Relaxed structures: Pmc21 InGaN2(100) [wurtzite (11-20)] on I-42m Cu2ZnGeSe4(001)

1 cell of InGaN2(100) on 1 of Cu2ZnGeSe4(001), with [010] along [100]; the film is strained by +2.1% and −4.9% in the plane and +1.7% along its normal. The learned potential PET-MAD placed the film on the substrate, for up to three pairs of terminations. DFT then relaxed up to 6 Å on each side of the interface, with the rest of the substrate held and the rest of the film rigid, and the same atoms of each slab alone.

The strained slab of Pmc21 InGaN2(100) [wurtzite (11-20)] alone (14 Ga, 14 In and 28 N atoms), relaxed in r2SCAN+rVV10:
56
Lattice="5.5615 0 0 0 5.5615 0 0 0 35.84" pbc="T T F"
In 1.771 0.462 6.947
N 3.73 1.182 6.871
In 3.554 3.242 6.948
N 1.595 3.962 6.873
Ga 4.526 0.602 8.534
N 0.709 1.428 8.515
Ga 0.799 3.382 8.535
N 4.617 4.209 8.515
In 1.671 0.576 10.239
In 3.655 3.361 10.242
N 3.719 1.189 10.256
N 1.605 3.966 10.258
Ga 4.534 0.599 11.938
N 0.718 1.42 11.937
Ga 0.789 3.368 11.938
N 4.611 4.207 11.938
In 1.675 0.57 13.636
N 3.715 1.189 13.635
In 3.646 3.365 13.637
N 1.601 3.963 13.636
Ga 4.534 0.599 15.335
N 0.718 1.42 15.334
Ga 0.789 3.368 15.335
N 4.611 4.207 15.335
In 1.675 0.57 17.033
N 3.715 1.189 17.032
In 3.646 3.365 17.034
N 1.601 3.963 17.033
Ga 4.534 0.599 18.732
N 0.718 1.42 18.731
Ga 0.789 3.368 18.732
N 4.611 4.207 18.732
In 1.675 0.57 20.43
N 3.715 1.189 20.429
In 3.646 3.365 20.431
N 1.601 3.963 20.431
Ga 4.534 0.599 22.129
N 0.718 1.42 22.128
Ga 0.789 3.368 22.129
N 4.611 4.207 22.129
In 1.675 0.57 23.827
N 3.715 1.189 23.826
In 3.646 3.365 23.828
N 1.601 3.963 23.828
Ga 4.547 0.587 25.492
N 0.732 1.41 25.539
Ga 0.771 3.363 25.493
N 4.588 4.194 25.542
N 3.729 1.207 27.188
N 1.591 3.986 27.185
In 1.712 0.599 27.289
In 3.606 3.38 27.289
Ga 4.751 0.491 28.661
Ga 0.569 3.273 28.657
N 0.732 1.467 28.978
N 4.587 4.246 28.979

The interface (8 Cu, 14 Ga, 4 Ge, 14 In, 28 N, 16 Se and 4 Zn atoms), relaxed in r2SCAN+rVV10:
88
Lattice="5.5615 0 0 0 5.5615 0 0 0 57.6" pbc="T T F"
Cu 2.776 0.016 6.766
Se 4.402 1.509 6.955
Se 1.171 4.062 6.955
Zn 2.779 2.779 8.367
Ge 5.56 5.56 8.427
Se 1.375 1.36 9.864
Se 4.185 4.201 9.864
Cu 2.781 0 11.206
Cu 0 2.781 11.206
Se 4.144 1.417 12.551
Se 1.417 4.144 12.551
Zn 0 0 13.99
Ge 2.781 2.781 13.99
Se 1.417 1.417 15.43
Se 4.144 4.144 15.43
Cu 2.781 0 16.774
Cu 0 2.781 16.774
Se 4.198 1.363 18.119
Se 1.363 4.198 18.119
Ge 0 0 19.558
Zn 2.781 2.781 19.558
Se 1.363 1.363 20.998
Se 4.198 4.198 20.998
Cu 0.022 2.795 22.341
Cu 2.763 5.542 22.338
Se 4.129 1.429 23.647
Se 1.376 4.187 23.71
Ge 2.773 2.789 25.09
Zn 5.48 0.081 25.186
Se 1.569 1.306 26.515
Se 4.213 4.009 26.565
Cu 0.789 3.293 27.492
N 1.331 4.651 28.74
N 4.137 0.839 28.757
Ga 3.234 4.768 28.871
Ga 0.398 0.737 29.004
In 3.272 1.789 30.417
N 1.113 1.669 30.536
In 0.462 3.692 30.467
N 3.862 3.826 30.486
N 4.085 0.821 32.171
Ga 0.471 0.855 32.209
Ga 3.262 4.638 32.182
N 1.307 4.677 32.165
N 1.069 1.69 33.874
In 3.238 1.764 33.873
In 0.471 3.735 33.874
N 3.857 3.804 33.873
N 4.088 0.807 35.571
Ga 0.474 0.878 35.572
Ga 3.268 4.623 35.572
N 1.313 4.7 35.573
N 1.069 1.69 37.271
In 3.238 1.764 37.27
In 0.471 3.735 37.271
N 3.857 3.804 37.27
N 4.088 0.807 38.968
Ga 0.474 0.878 38.969
Ga 3.268 4.623 38.969
N 1.313 4.7 38.97
N 1.069 1.69 40.668
In 3.238 1.764 40.667
In 0.471 3.735 40.668
N 3.857 3.804 40.667
N 4.088 0.807 42.365
Ga 0.474 0.878 42.366
Ga 3.268 4.623 42.366
N 1.313 4.7 42.367
N 1.069 1.69 44.065
In 3.238 1.764 44.064
In 0.471 3.735 44.065
N 3.857 3.804 44.064
N 4.088 0.807 45.762
Ga 0.474 0.878 45.763
Ga 3.268 4.623 45.763
N 1.313 4.7 45.764
N 1.068 1.689 47.45
In 3.242 1.765 47.454
In 0.465 3.739 47.454
N 3.852 3.812 47.451
N 4.091 0.803 49.182
Ga 0.485 0.882 49.172
Ga 3.266 4.621 49.172
N 1.311 4.699 49.183
In 3.115 1.884 50.73
In 0.335 3.62 50.731
N 1.064 1.671 50.84
N 3.847 3.833 50.84

The strained slab of Pmc21 InGaN2(100) [wurtzite (11-20)] alone (14 Ga, 14 In and 28 N atoms), relaxed in r2SCAN+rVV10:
56
Lattice="5.5615 0 0 0 5.5615 0 0 0 35.84" pbc="T T F"
N 4.122 0.823 6.864
N 1.341 4.684 6.863
Ga 0.365 0.664 7.182
Ga 3.146 4.843 7.182
In 3.258 1.804 8.552
In 0.478 3.702 8.552
N 1.092 1.687 8.657
N 3.874 3.82 8.656
N 4.075 0.827 10.301
Ga 0.466 0.863 10.343
Ga 3.25 4.644 10.344
N 1.297 4.681 10.299
N 1.065 1.695 12.012
In 3.235 1.769 12.011
In 0.467 3.74 12.013
N 3.853 3.809 12.011
N 4.084 0.812 13.71
Ga 0.471 0.883 13.71
Ga 3.264 4.628 13.71
N 1.309 4.705 13.711
N 1.065 1.695 15.409
In 3.235 1.769 15.409
In 0.467 3.74 15.41
N 3.853 3.809 15.408
N 4.084 0.812 17.107
Ga 0.471 0.883 17.107
Ga 3.264 4.628 17.107
N 1.309 4.705 17.108
N 1.065 1.695 18.806
In 3.235 1.769 18.806
In 0.467 3.74 18.807
N 3.853 3.809 18.805
N 4.084 0.812 20.504
Ga 0.471 0.883 20.504
Ga 3.264 4.628 20.504
N 1.309 4.705 20.505
N 1.065 1.695 22.203
In 3.235 1.769 22.203
In 0.467 3.74 22.204
N 3.853 3.809 22.202
N 4.084 0.812 23.901
Ga 0.471 0.883 23.901
Ga 3.264 4.628 23.901
N 1.309 4.705 23.902
N 1.064 1.694 25.588
In 3.238 1.77 25.593
In 0.462 3.744 25.592
N 3.848 3.817 25.589
N 4.087 0.808 27.321
Ga 0.481 0.887 27.31
Ga 3.262 4.626 27.311
N 1.307 4.704 27.321
In 3.111 1.889 28.869
In 0.331 3.625 28.87
N 1.06 1.676 28.978
N 3.843 3.838 28.979
